Relaxed structures from a DFT study of SiI3N(C(CH3)(NCH3))(CH3) adsorbed on Ni-terminated δ-Ni2Si(100) (axes b < a < c)

They can include metastable forms and reference structures, such as a clean host or a free molecule. Learned potentials proposed many of the starting structures, and made any amorphous part.

A slab (C4H9I3N2Ni72Si37), relaxed in rev-vdW-DF2 with the first 48 atoms held:
127
Lattice="13.1821 0 0 -5.6624 11.904 0 0 0 25" pbc="T T F"
Ni -0.02 1.707 6
Ni 10.021 3.691 6
Ni 6.881 5.675 6
Ni 3.74 7.659 6
Ni 0.599 9.643 6
Ni -2.542 11.627 6
Ni 4.464 1.849 6.646
Ni 1.323 3.833 6.646
Ni -1.818 5.817 6.646
Ni 8.223 7.801 6.646
Ni 5.083 9.785 6.646
Ni 1.942 11.769 6.646
Si 8.826 1.8 6.872
Si 5.686 3.784 6.872
Si 2.545 5.768 6.872
Si -0.596 7.752 6.872
Si -3.737 9.736 6.872
Si 6.305 11.72 6.872
Si 2.235 1.8 7.232
Si -0.905 3.784 7.232
Si 9.136 5.768 7.232
Si 5.995 7.752 7.232
Si 2.854 9.736 7.232
Si -0.286 11.72 7.232
Ni 11.055 1.849 7.459
Ni 7.914 3.833 7.459
Ni 4.773 5.817 7.459
Ni 1.632 7.801 7.459
Ni -1.508 9.785 7.459
Ni -4.649 11.769 7.459
Ni 6.571 1.707 8.104
Ni 3.43 3.691 8.104
Ni 0.289 5.675 8.104
Ni -2.851 7.659 8.104
Ni 7.19 9.643 8.104
Ni 4.049 11.627 8.104
Ni 3.47 0.277 8.508
Ni 0.33 2.261 8.508
Ni 10.371 4.245 8.508
Ni 7.23 6.229 8.508
Ni 4.09 8.213 8.508
Ni 0.949 10.197 8.508
Ni 12.169 0.135 9.154
Ni 9.028 2.119 9.154
Ni 5.887 4.103 9.154
Ni 2.747 6.087 9.154
Ni -0.394 8.071 9.154
Ni -3.535 10.055 9.154
Si 7.806 0.188 9.307
Si 4.658 2.172 9.345
Si 5.298 10.104 9.337
Si 1.524 4.157 9.353
Si -1.615 6.139 9.35
Si 8.425 8.119 9.359
Si 1.821 8.098 9.747
Si 1.189 0.144 9.79
Si 11.237 2.13 9.788
Si 8.086 4.108 9.781
Si 4.945 6.105 9.788
Si -1.33 10.067 9.785
Ni 5.556 0.106 9.9
Ni 2.413 2.088 9.926
Ni -0.713 4.089 9.928
Ni 9.317 6.052 9.928
Ni 6.178 8.037 9.926
Ni 3.049 10.031 9.876
Ni 3.753 4.205 10.525
Ni -2.535 8.175 10.527
Ni 7.52 10.152 10.536
Ni 10.037 0.216 10.574
Ni 6.87 2.197 10.595
Ni 0.67 6.272 10.592
Ni 0.01 1.754 11.042
Ni 10.055 3.73 11.034
Ni 6.907 5.729 11.035
Ni 0.647 9.627 11.05
Ni -2.518 11.671 11.046
Ni 3.689 7.686 11.067
Ni 1.913 11.736 11.52
Ni 4.449 1.8 11.577
Ni 1.301 3.815 11.582
Ni -1.834 5.779 11.576
Ni 8.211 7.772 11.592
Ni 5.063 9.742 11.56
Si 8.768 1.719 12.179
Ni 11.036 1.813 12.217
Si 5.629 3.685 12.2
Ni 7.897 3.813 12.183
Ni 4.749 5.779 12.207
Si -0.648 7.665 12.189
Ni -1.526 9.749 12.193
Si 2.848 9.727 12.159
Ni -4.678 11.732 12.217
Si -0.278 11.687 12.213
Si 2.217 1.781 12.256
Si -0.919 3.757 12.261
Si 2.483 5.702 12.255
Si 9.132 5.751 12.262
Si 5.972 7.725 12.255
Si -3.787 9.65 12.323
Si 6.241 11.624 12.272
Ni 1.611 7.808 12.536
Ni 3.4 3.65 12.877
Ni 0.245 5.622 12.92
Ni -2.861 7.609 12.898
Ni 7.155 9.591 12.895
Ni 6.569 1.639 13.02
Ni 3.992 11.591 12.951
H 7.409 3.636 14.841
H -0.99 9.852 14.947
N 6.468 1.765 14.966
I 1.649 8.14 15.098
H -1.77 11.428 15.156
H 5.72 3.713 15.379
C 6.658 3.139 15.466
N 0.317 11.427 15.484
I 3.838 11.705 15.455
C -1.005 10.758 15.573
C 5.979 0.908 15.812
Si 1.706 10.508 16.019
H 6.995 3.151 16.513
H -1.282 10.477 16.604
H 4.72 2.178 17.023
C 5.393 1.315 17.137
H 4.842 0.489 17.596
H 6.188 1.608 17.843
I 1.698 10.239 18.514

A slab (C4H9I3N2Ni72Si37), relaxed in rev-vdW-DF2 with the first 48 atoms held:
127
Lattice="13.1821 0 0 -5.6624 11.904 0 0 0 25" pbc="T T F"
Ni -0.02 1.707 6
Ni 10.021 3.691 6
Ni 6.881 5.675 6
Ni 3.74 7.659 6
Ni 0.599 9.643 6
Ni -2.542 11.627 6
Ni 4.464 1.849 6.646
Ni 1.323 3.833 6.646
Ni -1.818 5.817 6.646
Ni 8.223 7.801 6.646
Ni 5.083 9.785 6.646
Ni 1.942 11.769 6.646
Si 8.826 1.8 6.872
Si 5.686 3.784 6.872
Si 2.545 5.768 6.872
Si -0.596 7.752 6.872
Si -3.737 9.736 6.872
Si 6.305 11.72 6.872
Si 2.235 1.8 7.232
Si -0.905 3.784 7.232
Si 9.136 5.768 7.232
Si 5.995 7.752 7.232
Si 2.854 9.736 7.232
Si -0.286 11.72 7.232
Ni 11.055 1.849 7.459
Ni 7.914 3.833 7.459
Ni 4.773 5.817 7.459
Ni 1.632 7.801 7.459
Ni -1.508 9.785 7.459
Ni -4.649 11.769 7.459
Ni 6.571 1.707 8.104
Ni 3.43 3.691 8.104
Ni 0.289 5.675 8.104
Ni -2.851 7.659 8.104
Ni 7.19 9.643 8.104
Ni 4.049 11.627 8.104
Ni 3.47 0.277 8.508
Ni 0.33 2.261 8.508
Ni 10.371 4.245 8.508
Ni 7.23 6.229 8.508
Ni 4.09 8.213 8.508
Ni 0.949 10.197 8.508
Ni 12.169 0.135 9.154
Ni 9.028 2.119 9.154
Ni 5.887 4.103 9.154
Ni 2.747 6.087 9.154
Ni -0.394 8.071 9.154
Ni -3.535 10.055 9.154
Si 1.528 4.158 9.345
Si -1.608 6.134 9.333
Si 8.43 8.129 9.324
Si 5.28 10.114 9.32
Si 7.803 0.188 9.359
Si 4.674 2.171 9.353
Si 1.198 0.154 9.741
Si 11.238 2.126 9.793
Si 8.089 4.107 9.792
Si 4.953 6.105 9.788
Si 1.805 8.08 9.79
Si -1.345 10.057 9.798
Ni 5.553 0.098 9.923
Ni 2.423 2.094 9.896
Ni -0.72 4.063 9.915
Ni 9.322 6.059 9.882
Ni 6.191 8.068 9.893
Ni 3.03 10.024 9.917
Ni 10.022 0.241 10.53
Ni 6.891 2.216 10.538
Ni 3.756 4.204 10.531
Ni 0.616 6.18 10.53
Ni -2.536 8.141 10.612
Ni 7.565 10.234 10.662
Ni 10.052 3.734 11.046
Ni 6.906 5.72 11.042
Ni 0.618 9.688 11.045
Ni -2.593 11.658 11.048
Ni 0.028 1.657 11.06
Ni 3.762 7.698 11.051
Ni 8.206 7.779 11.545
Ni 5.069 9.758 11.533
Ni 4.449 1.805 11.577
Ni 1.292 3.796 11.567
Ni -1.841 5.785 11.552
Ni 1.926 11.736 11.59
Si 2.228 1.786 12.181
Ni 11.032 1.805 12.209
Si -0.921 3.744 12.239
Ni 7.888 3.794 12.215
Ni 4.743 5.764 12.215
Si 9.112 5.761 12.171
Si 5.968 7.706 12.183
Ni 1.597 7.759 12.215
Si -3.813 9.635 12.236
Si 2.846 9.703 12.244
Ni -1.544 9.763 12.214
Si 6.277 11.633 12.207
Si -0.303 11.696 12.248
Si 8.772 1.709 12.332
Si 5.628 3.686 12.325
Si 2.485 5.675 12.313
Si -0.672 7.662 12.275
Ni -4.637 11.748 12.588
Ni 6.539 1.651 12.91
Ni 3.39 3.633 12.894
Ni 0.248 5.618 12.879
Ni 4.04 11.562 12.885
Ni 7.11 9.548 12.994
Ni -2.892 7.603 13.057
H -1.926 10.11 14.492
H -2.147 5.275 14.571
I 1.474 0.608 15.039
N -2.985 7.153 14.982
H 9.332 5.201 15.069
C 10.295 5.71 15.254
I 6.495 9.382 15.437
C -1.962 9.791 15.552
H -1.215 9 15.693
C -3.475 7.884 15.943
N -3.285 9.27 15.947
H -1.705 10.652 16.188
H -2.572 5.51 16.289
Si -4.567 10.389 16.337
H 8.338 6.474 16.856
C 9.02 7.287 17.14
H 8.465 8.042 17.708
H 9.775 6.87 17.829
I -4.643 10.953 18.76

A slab (C4H9I3N2Ni72Si37), relaxed in rev-vdW-DF2 with the first 48 atoms held:
127
Lattice="13.1821 0 0 -5.6624 11.904 0 0 0 25" pbc="T T F"
Ni -0.02 1.707 6
Ni 10.021 3.691 6
Ni 6.881 5.675 6
Ni 3.74 7.659 6
Ni 0.599 9.643 6
Ni -2.542 11.627 6
Ni 4.464 1.849 6.646
Ni 1.323 3.833 6.646
Ni -1.818 5.817 6.646
Ni 8.223 7.801 6.646
Ni 5.083 9.785 6.646
Ni 1.942 11.769 6.646
Si 8.826 1.8 6.872
Si 5.686 3.784 6.872
Si 2.545 5.768 6.872
Si -0.596 7.752 6.872
Si -3.737 9.736 6.872
Si 6.305 11.72 6.872
Si 2.235 1.8 7.232
Si -0.905 3.784 7.232
Si 9.136 5.768 7.232
Si 5.995 7.752 7.232
Si 2.854 9.736 7.232
Si -0.286 11.72 7.232
Ni 11.055 1.849 7.459
Ni 7.914 3.833 7.459
Ni 4.773 5.817 7.459
Ni 1.632 7.801 7.459
Ni -1.508 9.785 7.459
Ni -4.649 11.769 7.459
Ni 6.571 1.707 8.104
Ni 3.43 3.691 8.104
Ni 0.289 5.675 8.104
Ni -2.851 7.659 8.104
Ni 7.19 9.643 8.104
Ni 4.049 11.627 8.104
Ni 3.47 0.277 8.508
Ni 0.33 2.261 8.508
Ni 10.371 4.245 8.508
Ni 7.23 6.229 8.508
Ni 4.09 8.213 8.508
Ni 0.949 10.197 8.508
Ni 12.169 0.135 9.154
Ni 9.028 2.119 9.154
Ni 5.887 4.103 9.154
Ni 2.747 6.087 9.154
Ni -0.394 8.071 9.154
Ni -3.535 10.055 9.154
Si 7.813 0.181 9.329
Si 1.53 4.15 9.347
Si -1.62 6.138 9.341
Si 5.291 10.109 9.345
Si 4.653 2.179 9.361
Si 8.428 8.127 9.354
Si 1.215 0.173 9.703
Si 11.252 2.119 9.802
Si 8.084 4.1 9.787
Si 4.955 6.11 9.78
Si 1.807 8.08 9.784
Si -1.343 10.079 9.795
Ni 5.557 0.112 9.885
Ni -0.722 4.07 9.897
Ni 9.311 6.051 9.919
Ni 6.194 8.066 9.925
Ni 3.041 10.019 9.913
Ni 2.41 2.088 9.963
Ni 10.029 0.23 10.521
Ni 0.614 6.179 10.527
Ni -2.529 8.167 10.521
Ni 6.867 2.192 10.584
Ni 3.741 4.199 10.565
Ni 7.587 10.293 10.634
Ni 10.052 3.726 11.029
Ni 6.909 5.711 11.034
Ni 3.766 7.714 11.037
Ni 0.633 9.697 11.035
Ni 0.059 1.589 11.102
Ni -2.626 11.674 11.095
Ni 4.386 1.796 11.596
Ni 1.283 3.77 11.577
Ni -1.846 5.781 11.565
Ni 8.187 7.763 11.576
Ni 5.086 9.767 11.568
Ni 1.929 11.733 11.552
Ni 11.029 1.795 12.197
Si -0.932 3.742 12.194
Si 5.64 3.692 12.19
Ni 7.899 3.788 12.203
Si 2.475 5.694 12.222
Si 9.115 5.739 12.247
Ni 4.753 5.795 12.19
Ni 1.6 7.773 12.206
Si -3.806 9.641 12.207
Ni -1.534 9.733 12.177
Si 2.858 9.711 12.242
Si -0.325 11.688 12.165
Si 8.772 1.7 12.268
Si -0.658 7.649 12.293
Si 5.965 7.729 12.252
Si 6.301 11.627 12.277
Si 2.184 1.828 12.406
Ni -4.587 11.693 12.75
Ni 3.441 3.71 12.94
Ni 0.247 5.614 12.875
Ni -2.898 7.606 12.876
Ni 7.144 9.553 12.938
Ni 4.041 11.572 12.884
Ni 6.524 1.636 12.955
N 1.407 1.258 14.117
H 0.364 3.045 14.435
H -0.68 1.603 14.527
H -2.244 9.844 14.51
C 1.798 0.052 14.684
C 0.321 2 14.772
N -2.461 11.883 14.979
C -1.936 10.547 15.307
H -0.837 10.569 15.32
I 6.498 1.179 15.42
I 3.406 3.651 15.431
H 7.355 11.364 15.387
H -4.544 10.192 15.726
C -4.774 11.264 15.679
Si 4.009 1.249 15.886
H 0.472 1.979 15.862
H -2.295 10.173 16.281
H -4.634 11.683 16.694
I 3.704 0.916 18.347

A slab (C4H9I3N2Ni72Si37), relaxed in rev-vdW-DF2 with the first 48 atoms held:
127
Lattice="13.1821 0 0 -5.6624 11.904 0 0 0 25" pbc="T T F"
Ni -0.02 1.707 6
Ni 10.021 3.691 6
Ni 6.881 5.675 6
Ni 3.74 7.659 6
Ni 0.599 9.643 6
Ni -2.542 11.627 6
Ni 4.464 1.849 6.646
Ni 1.323 3.833 6.646
Ni -1.818 5.817 6.646
Ni 8.223 7.801 6.646
Ni 5.083 9.785 6.646
Ni 1.942 11.769 6.646
Si 8.826 1.8 6.872
Si 5.686 3.784 6.872
Si 2.545 5.768 6.872
Si -0.596 7.752 6.872
Si -3.737 9.736 6.872
Si 6.305 11.72 6.872
Si 2.235 1.8 7.232
Si -0.905 3.784 7.232
Si 9.136 5.768 7.232
Si 5.995 7.752 7.232
Si 2.854 9.736 7.232
Si -0.286 11.72 7.232
Ni 11.055 1.849 7.459
Ni 7.914 3.833 7.459
Ni 4.773 5.817 7.459
Ni 1.632 7.801 7.459
Ni -1.508 9.785 7.459
Ni -4.649 11.769 7.459
Ni 6.571 1.707 8.104
Ni 3.43 3.691 8.104
Ni 0.289 5.675 8.104
Ni -2.851 7.659 8.104
Ni 7.19 9.643 8.104
Ni 4.049 11.627 8.104
Ni 3.47 0.277 8.508
Ni 0.33 2.261 8.508
Ni 10.371 4.245 8.508
Ni 7.23 6.229 8.508
Ni 4.09 8.213 8.508
Ni 0.949 10.197 8.508
Ni 12.169 0.135 9.154
Ni 9.028 2.119 9.154
Ni 5.887 4.103 9.154
Ni 2.747 6.087 9.154
Ni -0.394 8.071 9.154
Ni -3.535 10.055 9.154
Si 4.66 2.158 9.268
Si -1.62 6.128 9.267
Si 8.435 8.126 9.344
Si 5.28 10.112 9.307
Si 7.81 0.192 9.361
Si 1.529 4.156 9.363
Si 1.821 8.09 9.747
Si 1.183 0.127 9.801
Si 11.224 2.129 9.796
Si 8.092 4.108 9.791
Si 4.947 6.108 9.754
Si -1.333 10.06 9.794
Ni 5.561 0.093 9.903
Ni 2.411 2.094 9.906
Ni -0.706 4.08 9.906
Ni 9.313 6.053 9.892
Ni 6.19 8.046 9.869
Ni 3.026 10.034 9.906
Ni 10.022 0.232 10.548
Ni 6.907 2.199 10.565
Ni 3.748 4.261 10.599
Ni 0.69 6.226 10.626
Ni -2.551 8.171 10.565
Ni 7.506 10.121 10.611
Ni 3.772 7.716 10.956
Ni -0.026 1.702 11.056
Ni 10.064 3.754 11.063
Ni 6.837 5.707 11.066
Ni 0.653 9.601 11.081
Ni -2.511 11.681 11.063
Ni 4.447 1.839 11.454
Ni -1.804 5.808 11.454
Ni 5.069 9.767 11.514
Ni 1.27 3.746 11.616
Ni 8.23 7.752 11.577
Ni 1.883 11.762 11.601
Si 5.644 3.788 12.042
Si -0.548 7.72 12.062
Si 5.989 7.736 12.134
Si 2.21 1.746 12.218
Ni 10.984 1.81 12.245
Si -0.942 3.735 12.213
Ni 7.903 3.786 12.221
Si 2.421 5.563 12.177
Si 9.115 5.731 12.193
Ni -1.554 9.748 12.223
Si 2.834 9.733 12.208
Si -0.318 11.682 12.209
Si -3.821 9.594 12.312
Si 6.255 11.637 12.289
Ni -4.659 11.7 12.251
Si 8.713 1.681 12.366
Ni 4.663 5.874 12.392
Ni 1.777 7.741 12.472
Ni 4.021 11.561 12.903
Ni 6.398 1.715 12.971
Ni 3.469 3.545 12.992
Ni 0.15 5.642 13.009
Ni -2.786 7.511 12.952
Ni 7.096 9.584 13.035
Si 3.539 7.208 13.894
H 4.435 10.475 14.498
I -1.569 6.3 14.842
N 4.633 8.35 14.821
I 4.798 2.373 14.869
N 6.857 9.062 14.943
H 7.283 6.364 14.975
C 5.973 8.079 15.032
H 8.761 8.096 15.17
C 4.161 9.661 15.235
H 5.559 5.968 15.281
H 3.067 9.639 15.332
C 6.357 6.697 15.469
C 8.136 8.883 15.634
H -4.488 9.826 15.588
I 2.459 6.025 15.905
H 4.626 9.948 16.189
H 6.542 6.708 16.558
H 7.976 8.62 16.693
